Relaxed point defects in CdBe4Te5 (I-4m2)

Each is one defect in a periodic cell, named by the atoms that it adds and removes. Nearby atoms may have rearranged, and its site needn't be the most stable one. Unless it was free, the lattice is the bulk crystal's, which may come from another functional.

As in place of one Te atom (AsBe72Cd18Te89, charge -1), relaxed in r2SCAN+rVV10:
180
Lattice="-12.2219 -12.2219 0 -2.037 -10.1849 14.8058 -16.2958 8.1479 0" pbc="T T T"
Cd -16.294 -4.084 0.003
Cd -12.223 -4.105 0.007
Cd -8.154 -4.083 0.003
Cd -4.073 -4.062 0.003
Cd -20.387 0.002 -0.001
Cd -16.3 0.005 0.002
Cd -12.219 -0.002 0.002
Cd -16.297 4.107 0.007
Cd -12.225 4.088 0.005
Cd -12.223 -11.974 0.178
Cd -12.222 -8.396 0.177
Te -16.256 -10.186 1.89
Te -24.444 -6.1 1.885
Te -20.368 -6.111 1.883
Te -16.292 -6.119 1.882
Te -12.22 -6.136 1.873
Te -8.15 -6.115 1.884
Te -24.483 -2.034 1.889
Te -20.38 -2.037 1.883
Te -16.299 -2.036 1.884
Te -12.221 -2.04 1.883
Te -8.149 -2.038 1.885
Te -4.073 -2.03 1.884
Te -20.37 2.041 1.884
Te -16.298 2.043 1.883
Te -12.22 2.039 1.886
Te -8.139 2.037 1.885
Te -16.295 6.138 1.875
As -12.221 -10.185 1.988
Be -14.105 -10.184 3.142
Be -10.337 -10.182 3.142
Be -18.303 -10.184 3.227
Be -26.497 -6.106 3.242
Be -22.41 -6.108 3.239
Be -18.326 -6.109 3.237
Be -14.239 -6.112 3.24
Be -10.202 -6.112 3.241
Be -6.116 -6.109 3.239
Be -22.437 -2.036 3.227
Be -18.339 -2.036 3.24
Be -14.257 -2.035 3.243
Be -10.185 -2.035 3.245
Be -6.106 -2.036 3.239
Be -2.02 -2.034 3.241
Be -18.333 2.039 3.244
Be -14.261 2.039 3.243
Be -10.179 2.038 3.242
Te -18.325 -12.22 4.629
Te -14.243 -12.213 4.612
Te -10.198 -12.21 4.612
Te -14.245 -8.155 4.611
Te -10.2 -8.154 4.614
Te -26.482 -8.15 4.635
Te -22.408 -8.146 4.633
Te -18.325 -8.147 4.628
Te -6.121 -8.148 4.629
Te -22.416 -4.071 4.63
Te -18.335 -4.072 4.633
Te -14.259 -4.068 4.633
Te -10.186 -4.068 4.635
Te -6.111 -4.072 4.635
Te -2.037 -4.076 4.635
Te -18.336 0.001 4.633
Te -14.261 0.003 4.635
Te -10.183 0.003 4.637
Be -20.36 -12.221 6.018
Be -16.27 -12.222 6
Be -12.219 -12.229 6.003
Be -28.517 -8.151 6.023
Be -8.172 -8.151 6.002
Be -24.447 -8.147 6.021
Be -20.364 -8.148 6.013
Be -16.27 -8.149 6
Be -12.223 -8.141 6.004
Be -24.468 -4.074 6.003
Be -20.376 -4.07 6.016
Be -16.292 -4.072 6.019
Be -12.222 -4.072 6.021
Be -8.15 -4.076 6.021
Be -4.071 -4.076 6.022
Be -20.378 -0.002 6.016
Be -16.298 -0.001 6.023
Be -12.223 0 6.024
Te -16.29 -14.256 7.399
Te -12.22 -14.262 7.404
Te -24.444 -10.185 7.407
Te -20.367 -10.183 7.402
Te -16.289 -10.186 7.393
Te -12.221 -10.186 7.391
Te -8.152 -10.187 7.396
Te -24.447 -6.109 7.403
Te -20.37 -6.111 7.399
Te -16.293 -6.113 7.397
Te -12.221 -6.107 7.406
Te -8.149 -6.116 7.4
Te -4.077 -6.116 7.404
Te -20.371 -2.036 7.404
Te -16.295 -2.037 7.407
Te -12.223 -2.036 7.408
Te -8.143 -2.037 7.405
Te -16.296 2.033 7.409
Be -18.324 -14.265 8.791
Be -14.254 -14.263 8.788
Be -10.188 -14.264 8.792
Be -26.481 -10.191 8.798
Be -22.405 -10.184 8.789
Be -18.324 -10.186 8.782
Be -14.251 -10.185 8.779
Be -10.188 -10.187 8.78
Be -6.116 -10.18 8.789
Be -22.407 -6.106 8.789
Be -18.329 -6.108 8.785
Be -14.258 -6.105 8.789
Be -10.184 -6.112 8.788
Be -6.113 -6.119 8.792
Be -2.038 -6.117 8.794
Be -18.333 -2.033 8.795
Be -14.259 -2.034 8.798
Be -10.182 -2.037 8.79
Te -18.327 -16.303 10.177
Te -14.259 -16.297 10.172
Te -26.485 -12.223 10.184
Te -22.405 -12.221 10.174
Te -18.33 -12.222 10.171
Te -14.255 -12.22 10.17
Te -10.181 -12.221 10.172
Te -26.485 -8.154 10.181
Te -10.183 -8.151 10.171
Te -22.408 -8.147 10.173
Te -18.33 -8.149 10.169
Te -14.256 -8.149 10.169
Te -6.106 -8.15 10.182
Te -22.402 -4.068 10.177
Te -18.331 -4.075 10.173
Te -14.262 -4.07 10.181
Te -10.183 -4.074 10.174
Te -18.332 0 10.182
Be -20.366 -16.299 11.568
Be -16.286 -16.313 11.583
Be -12.23 -16.311 11.584
Be -28.517 -12.221 11.6
Be -24.446 -12.222 11.57
Be -20.368 -12.223 11.566
Be -16.291 -12.222 11.565
Be -12.217 -12.222 11.565
Be -8.144 -12.219 11.567
Be -24.446 -8.15 11.569
Be -20.369 -8.145 11.565
Be -16.291 -8.144 11.563
Be -12.218 -8.147 11.564
Be -8.144 -8.149 11.567
Be -4.073 -8.149 11.597
Be -20.361 -4.057 11.583
Be -16.302 -4.057 11.585
Be -12.221 -4.071 11.569
Te -16.235 -18.334 12.949
Te -24.46 -14.26 12.923
Te -20.375 -14.259 12.923
Te -16.297 -14.255 12.918
Te -12.225 -14.255 12.918
Te -8.151 -14.258 12.921
Te -24.461 -10.185 12.923
Te -20.378 -10.185 12.92
Te -16.296 -10.183 12.919
Te -12.216 -10.183 12.921
Te -8.133 -10.186 12.923
Te -20.37 -6.112 12.919
Te -16.295 -6.114 12.92
Te -12.22 -6.112 12.923
Te -8.134 -6.112 12.923
Te -12.285 -18.331 12.95
Te -4.011 -10.186 12.95
Te -16.36 -2.037 12.952
Cd -18.294 -18.354 14.798
Cd -22.395 -18.335 14.803
Cd -10.226 -18.347 14.799
Cd -22.422 -14.258 14.803
Cd -26.522 -14.238 14.799
Cd -10.17 -10.185 14.804
Cd -6.071 -10.168 14.798

As in place of one Te atom (AsBe72Cd18Te89, atomic moments summing to 0.6 μB), relaxed in r2SCAN+rVV10:
180
Lattice="-12.2219 -12.2219 0 -2.037 -10.1849 14.8058 -16.2958 8.1479 0" pbc="T T T"
Cd -8.163 -8.161 -0.001
Cd -20.36 -8.15 0.002
Cd -12.223 -4.165 0.001
Cd -20.381 -4.073 0.002
Cd -16.302 -4.069 0.005
Cd -8.148 -4.079 0.005
Cd -4.078 -4.066 0.006
Cd -20.384 0.001 0.002
Cd -16.304 0.034 0.003
Cd -12.219 -0.035 0.005
Cd -8.136 0.001 0.002
Cd -12.217 4.07 0.009
Cd -16.298 4.163 0.002
Cd -12.225 -11.914 0.099
Cd -12.224 -8.457 0.099
Te -16.259 -10.183 1.896
Te -12.22 -6.235 1.867
Te -24.442 -6.11 1.885
Te -20.369 -6.111 1.888
Te -16.295 -6.109 1.883
Te -8.149 -6.116 1.887
Te -12.219 -2.103 1.876
Te -24.482 -2.04 1.893
Te -20.384 -2.036 1.888
Te -16.301 -2.012 1.883
Te -8.149 -2.038 1.889
Te -4.076 -2.027 1.887
Te -20.371 2.041 1.889
Te -12.219 2.01 1.885
Te -8.138 2.037 1.89
Te -16.298 2.102 1.875
Te -16.296 6.234 1.87
As -12.222 -10.183 2.066
Be -18.309 -10.183 3.238
Be -14.149 -10.183 3.184
Be -10.294 -10.182 3.185
Be -26.485 -6.085 3.239
Be -22.406 -6.109 3.245
Be -18.33 -6.109 3.243
Be -14.252 -6.135 3.238
Be -10.189 -6.136 3.243
Be -6.114 -6.11 3.245
Be -22.433 -2.037 3.238
Be -18.343 -2.032 3.242
Be -14.259 -2.043 3.236
Be -10.183 -2.047 3.245
Be -6.109 -2.036 3.246
Be -2.033 -2.01 3.241
Be -14.26 2.045 3.236
Be -10.177 2.033 3.245
Be -18.334 2.051 3.242
Te -18.329 -12.22 4.633
Te -14.255 -12.208 4.636
Te -10.189 -12.21 4.635
Te -14.255 -8.157 4.636
Te -10.193 -8.16 4.639
Te -26.488 -8.137 4.624
Te -22.407 -8.148 4.633
Te -18.329 -8.146 4.632
Te -6.117 -8.148 4.633
Te -22.413 -4.073 4.635
Te -18.335 -4.07 4.632
Te -14.255 -4.082 4.622
Te -10.192 -4.087 4.629
Te -6.112 -4.073 4.635
Te -2.031 -4.058 4.627
Te -18.334 0.009 4.628
Te -14.26 0.002 4.624
Te -10.184 -0.007 4.635
Be -20.363 -12.225 6.023
Be -16.29 -12.217 6.018
Be -12.22 -12.226 6.018
Be -16.289 -8.153 6.017
Be -8.153 -8.156 6.018
Be -28.517 -8.148 6.022
Be -24.445 -8.14 6.017
Be -20.366 -8.149 6.02
Be -12.224 -8.145 6.022
Be -24.45 -4.071 6.02
Be -20.373 -4.07 6.021
Be -16.294 -4.079 6.016
Be -12.223 -4.077 6.021
Be -8.149 -4.083 6.02
Be -4.071 -4.069 6.019
Be -20.373 0.001 6.017
Be -16.297 -0.002 6.017
Be -12.222 0.001 6.021
Te -16.29 -14.257 7.404
Te -12.22 -14.262 7.407
Te -24.446 -10.18 7.401
Te -20.368 -10.186 7.405
Te -16.295 -10.185 7.406
Te -12.223 -10.188 7.403
Te -8.147 -10.189 7.405
Te -24.448 -6.111 7.41
Te -20.37 -6.11 7.401
Te -16.294 -6.111 7.402
Te -12.223 -6.107 7.411
Te -8.149 -6.118 7.403
Te -4.073 -6.111 7.401
Te -20.368 -2.034 7.403
Te -16.292 -2.039 7.4
Te -12.222 -2.039 7.403
Te -8.145 -2.044 7.405
Te -16.296 2.034 7.405
Be -18.326 -14.265 8.794
Be -14.255 -14.26 8.791
Be -10.188 -14.264 8.798
Be -26.481 -10.188 8.793
Be -22.406 -10.182 8.789
Be -18.33 -10.188 8.791
Be -14.257 -10.186 8.789
Be -10.185 -10.188 8.788
Be -6.109 -10.182 8.79
Be -22.403 -6.105 8.794
Be -18.332 -6.112 8.788
Be -14.261 -6.108 8.796
Be -10.183 -6.113 8.793
Be -6.109 -6.117 8.79
Be -2.038 -6.115 8.792
Be -18.331 -2.037 8.791
Be -14.258 -2.038 8.792
Be -10.183 -2.039 8.791
Te -18.324 -16.306 10.179
Te -14.259 -16.298 10.175
Te -26.48 -12.225 10.174
Te -22.405 -12.221 10.171
Te -18.33 -12.225 10.177
Te -14.257 -12.223 10.177
Te -10.184 -12.224 10.177
Te -26.489 -8.157 10.184
Te -10.185 -8.153 10.174
Te -22.408 -8.145 10.175
Te -18.33 -8.148 10.175
Te -14.259 -8.149 10.177
Te -6.109 -8.149 10.174
Te -22.399 -4.065 10.181
Te -18.329 -4.075 10.175
Te -14.264 -4.068 10.184
Te -10.184 -4.075 10.176
Te -18.33 -0.001 10.176
Be -20.365 -16.298 11.568
Be -16.283 -16.309 11.582
Be -12.234 -16.308 11.583
Be -28.509 -12.222 11.579
Be -24.444 -12.223 11.565
Be -20.369 -12.222 11.568
Be -16.292 -12.223 11.571
Be -12.22 -12.223 11.57
Be -8.143 -12.219 11.567
Be -24.445 -8.149 11.569
Be -20.368 -8.144 11.568
Be -16.295 -8.146 11.57
Be -12.22 -8.149 11.569
Be -8.144 -8.148 11.564
Be -4.078 -8.149 11.576
Be -20.356 -4.062 11.58
Be -16.305 -4.063 11.585
Be -12.221 -4.073 11.57
Te -16.262 -18.346 12.949
Te -12.261 -18.346 12.949
Te -24.456 -14.259 12.922
Te -20.376 -14.258 12.922
Te -16.299 -14.263 12.927
Te -12.225 -14.263 12.924
Te -8.15 -14.258 12.92
Te -24.455 -10.187 12.919
Te -20.377 -10.182 12.922
Te -16.298 -10.185 12.929
Te -12.219 -10.187 12.926
Te -8.14 -10.184 12.919
Te -4.041 -10.174 12.946
Te -20.37 -6.106 12.924
Te -16.295 -6.11 12.93
Te -12.218 -6.113 12.924
Te -8.141 -6.112 12.919
Te -16.334 -2.026 12.95
Cd -18.322 -18.347 14.804
Cd -26.498 -14.246 14.804
Cd -6.099 -10.169 14.804

Ag in place of one Cd atom (AgBe72Cd17Te90, charge -1), relaxed in r2SCAN+rVV10:
180
Lattice="-12.2219 -12.2219 0 -2.037 -10.1849 14.8058 -16.2958 8.1479 0" pbc="T T T"
Cd -16.277 -8.169 -0.001
Cd -12.223 -8.246 0.025
Cd -8.17 -8.165 0
Cd -16.298 -4.077 0.004
Cd -12.225 -4.09 0.007
Cd -8.146 -4.077 -0.001
Cd -4.057 -4.053 -0.001
Cd -20.379 0.006 0
Cd -16.301 0.021 0.008
Cd -12.224 0.008 0.002
Ag -0.003 0.002 -0.001
Cd -12.245 4.097 0.001
Cd -16.299 4.176 0.024
Te -12.223 -10.252 1.901
Te -16.288 -10.197 1.89
Te -24.45 -6.095 1.888
Te -20.369 -6.11 1.885
Te -16.295 -6.116 1.882
Te -12.221 -6.136 1.876
Te -8.148 -6.114 1.883
Te -24.45 -2.048 1.886
Te -20.37 -2.036 1.885
Te -16.294 -2.034 1.885
Te -12.22 -2.034 1.884
Te -8.146 -2.036 1.886
Te -4.067 -2.022 1.888
Te -20.369 2.044 1.883
Te -12.223 2.045 1.884
Te -8.147 2.037 1.885
Te -16.297 2.067 1.875
Te -16.296 6.181 1.901
Be -18.323 -10.185 3.236
Be -14.23 -10.176 3.238
Be -10.212 -10.175 3.236
Be -26.509 -6.115 3.237
Be -22.416 -6.106 3.235
Be -18.33 -6.109 3.242
Be -14.252 -6.113 3.241
Be -10.19 -6.11 3.241
Be -6.11 -6.109 3.241
Be -22.417 -2.037 3.237
Be -18.333 -2.034 3.244
Be -14.257 -2.035 3.245
Be -10.182 -2.034 3.243
Be -6.1 -2.033 3.237
Be -2.009 -2.043 3.238
Be -18.326 2.04 3.241
Be -14.266 2.041 3.24
Be -10.186 2.04 3.24
Te -18.329 -12.22 4.636
Te -14.26 -12.22 4.638
Te -10.187 -12.219 4.637
Te -26.48 -8.153 4.636
Te -22.41 -8.145 4.629
Te -18.332 -8.146 4.632
Te -14.261 -8.14 4.64
Te -10.185 -8.139 4.639
Te -6.114 -8.147 4.633
Te -22.411 -4.073 4.636
Te -18.334 -4.071 4.635
Te -14.26 -4.073 4.632
Te -10.185 -4.07 4.633
Te -6.112 -4.07 4.633
Te -2.039 -4.079 4.64
Te -18.334 0.002 4.635
Te -14.259 0.003 4.634
Te -10.184 0.003 4.634
Be -20.365 -12.219 6.019
Be -16.286 -12.223 6.02
Be -12.223 -12.223 6.016
Be -28.516 -8.151 6.018
Be -24.448 -8.15 6.016
Be -20.371 -8.146 6.014
Be -16.292 -8.146 6.019
Be -12.221 -8.146 6.019
Be -8.153 -8.145 6.02
Be -24.455 -4.075 6.018
Be -20.373 -4.075 6.02
Be -16.295 -4.074 6.022
Be -12.221 -4.073 6.019
Be -8.147 -4.072 6.019
Be -4.071 -4.078 6.02
Be -20.372 0 6.021
Be -16.295 0 6.023
Be -12.221 -0.001 6.022
Te -16.296 -14.261 7.405
Te -12.221 -14.261 7.405
Te -24.439 -10.184 7.401
Te -20.366 -10.182 7.402
Te -16.3 -10.184 7.404
Te -12.224 -10.186 7.404
Te -8.148 -10.185 7.401
Te -24.444 -6.115 7.4
Te -20.372 -6.114 7.4
Te -16.296 -6.114 7.402
Te -12.22 -6.11 7.401
Te -8.145 -6.107 7.402
Te -4.076 -6.111 7.405
Te -20.372 -2.038 7.399
Te -16.295 -2.038 7.402
Te -12.218 -2.039 7.403
Te -8.144 -2.035 7.403
Te -16.293 2.037 7.404
Be -18.329 -14.263 8.791
Be -14.257 -14.262 8.788
Be -10.184 -14.263 8.787
Be -26.475 -10.191 8.788
Be -22.404 -10.185 8.788
Be -18.331 -10.182 8.792
Be -14.26 -10.184 8.787
Be -10.185 -10.185 8.785
Be -6.113 -10.185 8.789
Be -22.411 -6.111 8.788
Be -18.333 -6.102 8.788
Be -14.255 -6.106 8.787
Be -10.183 -6.11 8.786
Be -6.112 -6.117 8.79
Be -2.035 -6.121 8.789
Be -18.333 -2.038 8.792
Be -14.256 -2.039 8.789
Be -10.181 -2.038 8.789
Te -18.329 -16.299 10.174
Te -14.257 -16.299 10.168
Te -26.472 -12.223 10.165
Te -22.404 -12.222 10.171
Te -18.331 -12.222 10.172
Te -14.257 -12.222 10.172
Te -10.186 -12.223 10.169
Te -26.48 -8.151 10.171
Te -22.404 -8.149 10.172
Te -18.333 -8.144 10.17
Te -14.26 -8.147 10.17
Te -10.184 -8.148 10.171
Te -6.117 -8.147 10.168
Te -22.414 -4.077 10.164
Te -18.333 -4.075 10.167
Te -14.251 -4.076 10.167
Te -10.182 -4.074 10.173
Te -18.331 0 10.167
Be -20.366 -16.298 11.566
Be -16.29 -16.306 11.571
Be -12.222 -16.308 11.57
Be -28.508 -12.251 11.57
Be -24.444 -12.228 11.566
Be -20.369 -12.223 11.566
Be -16.293 -12.221 11.566
Be -12.219 -12.223 11.566
Be -8.146 -12.216 11.564
Be -8.145 -8.155 11.566
Be -4.079 -8.177 11.57
Be -24.443 -8.149 11.566
Be -20.367 -8.138 11.571
Be -16.296 -8.137 11.57
Be -12.222 -8.145 11.564
Be -12.222 -4.068 11.568
Be -20.378 -4.045 11.568
Be -16.288 -4.046 11.57
Te -16.282 -18.34 12.916
Te -12.238 -18.341 12.917
Te -24.475 -14.259 12.928
Te -20.372 -14.26 12.922
Te -16.298 -14.259 12.919
Te -12.225 -14.262 12.918
Te -8.146 -14.258 12.919
Te -24.452 -10.186 12.92
Te -20.373 -10.185 12.918
Te -16.3 -10.183 12.919
Te -12.223 -10.183 12.92
Te -8.123 -10.186 12.927
Te -4.012 -10.186 12.905
Te -20.359 -6.103 12.915
Te -16.311 -6.103 12.917
Te -12.23 -6.111 12.922
Te -8.145 -6.113 12.921
Te -16.365 -2.038 12.904
Cd -26.583 -14.258 14.781
Cd -22.429 -14.258 14.799
Cd -10.167 -10.185 14.798
Cd -6.016 -10.183 14.782
Cd -10.187 -6.111 14.801

Ag in place of one Cd atom (AgBe72Cd17Te90, charge +1), relaxed in r2SCAN+rVV10:
180
Lattice="-12.2219 -12.2219 0 -2.037 -10.1849 14.8058 -16.2958 8.1479 0" pbc="T T T"
Ag -0.007 -0.004 0.009
Te -12.194 -10.263 1.913
Te -16.28 -10.188 1.888
Te -12.215 -6.17 1.877
Te -24.456 -6.101 1.888
Te -20.374 -6.107 1.886
Te -16.297 -6.103 1.884
Te -8.145 -6.112 1.888
Te -12.218 -2.06 1.882
Te -24.439 -2.038 1.893
Te -20.37 -2.031 1.887
Te -16.298 -2.01 1.882
Te -8.148 -2.037 1.889
Te -4.081 -2.03 1.895
Te -20.369 2.046 1.888
Te -12.217 2.031 1.884
Te -8.138 2.035 1.885
Te -16.297 2.101 1.874
Te -16.32 6.191 1.916
Be -18.323 -10.188 3.241
Be -14.238 -10.197 3.239
Be -26.497 -6.094 3.242
Be -22.412 -6.103 3.24
Be -18.335 -6.107 3.24
Be -14.255 -6.12 3.231
Be -10.18 -6.12 3.24
Be -6.109 -6.107 3.244
Be -22.404 -2.035 3.245
Be -18.335 -2.028 3.24
Be -14.257 -2.035 3.233
Be -10.181 -2.04 3.242
Be -6.115 -2.034 3.247
Be -14.258 2.05 3.231
Be -10.177 2.038 3.24
Be -18.332 2.053 3.238
Be -10.175 -10.183 3.254
Be -2.046 -2.033 3.254
Te -18.333 -12.22 4.639
Te -26.483 -8.144 4.631
Te -22.41 -8.145 4.626
Te -18.329 -8.146 4.628
Te -14.252 -8.148 4.635
Te -10.182 -8.143 4.647
Te -6.11 -8.143 4.634
Te -22.405 -4.071 4.636
Te -18.333 -4.067 4.629
Te -14.258 -4.075 4.624
Te -10.186 -4.078 4.632
Te -6.115 -4.071 4.637
Te -2.04 -4.071 4.647
Te -18.334 0.012 4.63
Te -14.259 0.007 4.624
Te -10.183 -0.001 4.63
Te -14.264 -12.217 4.655
Te -10.177 -12.218 4.653
Be -20.37 -12.222 6.023
Be -16.301 -12.222 6.03
Be -12.219 -12.22 6.029
Be -16.294 -8.156 6.016
Be -28.514 -8.144 6.021
Be -24.442 -8.142 6.017
Be -20.37 -8.149 6.012
Be -12.22 -8.149 6.025
Be -8.141 -8.149 6.026
Be -24.436 -4.075 6.028
Be -20.368 -4.074 6.018
Be -16.296 -4.077 6.013
Be -12.222 -4.075 6.016
Be -8.148 -4.076 6.025
Be -4.08 -4.069 6.025
Be -20.371 0.005 6.019
Be -16.295 0.006 6.013
Be -12.219 0.004 6.016
Te -16.297 -14.258 7.412
Te -12.22 -14.259 7.41
Te -24.442 -10.181 7.398
Te -20.367 -10.183 7.402
Te -16.298 -10.184 7.409
Te -12.219 -10.182 7.411
Te -8.144 -10.186 7.405
Te -24.441 -6.114 7.404
Te -20.37 -6.115 7.393
Te -16.294 -6.113 7.396
Te -12.221 -6.107 7.406
Te -8.148 -6.112 7.409
Te -4.073 -6.109 7.403
Te -20.369 -2.036 7.396
Te -16.291 -2.035 7.391
Te -12.221 -2.036 7.398
Te -8.148 -2.038 7.407
Te -16.294 2.04 7.4
Be -18.334 -14.262 8.795
Be -14.258 -14.256 8.792
Be -10.18 -14.259 8.79
Be -26.476 -10.18 8.783
Be -22.405 -10.182 8.786
Be -18.334 -10.184 8.792
Be -14.259 -10.182 8.792
Be -10.178 -10.184 8.791
Be -6.107 -10.183 8.785
Be -22.403 -6.115 8.782
Be -18.335 -6.115 8.777
Be -14.262 -6.111 8.787
Be -10.184 -6.111 8.795
Be -6.107 -6.112 8.789
Be -2.034 -6.107 8.783
Be -18.33 -2.036 8.775
Be -14.258 -2.037 8.782
Be -10.186 -2.036 8.789
Te -18.333 -16.301 10.178
Te -14.258 -16.296 10.172
Te -26.475 -12.219 10.157
Te -22.41 -12.22 10.17
Te -18.335 -12.223 10.176
Te -14.258 -12.219 10.179
Te -10.18 -12.222 10.174
Te -6.103 -8.151 10.172
Te -26.479 -8.148 10.172
Te -22.403 -8.148 10.171
Te -18.331 -8.144 10.172
Te -14.257 -8.143 10.178
Te -10.178 -8.15 10.178
Te -22.41 -4.077 10.156
Te -18.336 -4.075 10.153
Te -14.265 -4.068 10.169
Te -10.191 -4.07 10.177
Te -18.327 0.003 10.157
Be -28.51 -12.224 11.549
Be -20.378 -4.067 11.546
Be -20.372 -16.295 11.567
Be -16.293 -16.302 11.568
Be -12.221 -16.297 11.563
Be -24.45 -12.22 11.562
Be -20.374 -12.219 11.564
Be -16.297 -12.22 11.565
Be -12.217 -12.22 11.564
Be -8.138 -12.219 11.56
Be -8.134 -8.15 11.566
Be -4.06 -8.167 11.558
Be -24.44 -8.146 11.561
Be -20.367 -8.142 11.563
Be -16.297 -8.136 11.567
Be -12.216 -8.143 11.566
Be -12.234 -4.067 11.567
Be -16.312 -4.049 11.559
Te -16.293 -18.349 12.92
Te -12.219 -18.338 12.914
Te -24.494 -14.252 12.927
Te -20.397 -14.255 12.923
Te -16.31 -14.261 12.925
Te -12.226 -14.26 12.919
Te -8.148 -14.255 12.915
Te -24.446 -10.183 12.916
Te -20.372 -10.18 12.918
Te -16.291 -10.179 12.923
Te -12.201 -10.183 12.922
Te -8.102 -10.188 12.927
Te -3.995 -10.202 12.902
Te -20.373 -6.101 12.914
Te -16.302 -6.091 12.919
Te -12.225 -6.106 12.919
Te -8.148 -6.112 12.918
Te -16.382 -2.015 12.905
Cd -14.252 -18.439 14.796
Cd -18.33 -18.339 14.8
Cd -22.446 -14.256 14.803
Cd -14.264 -14.294 14.8
Cd -10.184 -14.259 14.801
Cd -26.583 -14.249 14.791
Cd -18.352 -14.248 14.802
Cd -6.109 -14.249 14.8
Cd -26.483 -10.19 14.802
Cd -22.412 -10.179 14.802
Cd -14.246 -10.194 14.8
Cd -10.152 -10.187 14.801
Cd -6.016 -10.193 14.791
Cd -18.335 -10.149 14.799
Cd -14.267 -6.102 14.804
Cd -10.186 -6.11 14.803
Cd -18.341 -6.003 14.795
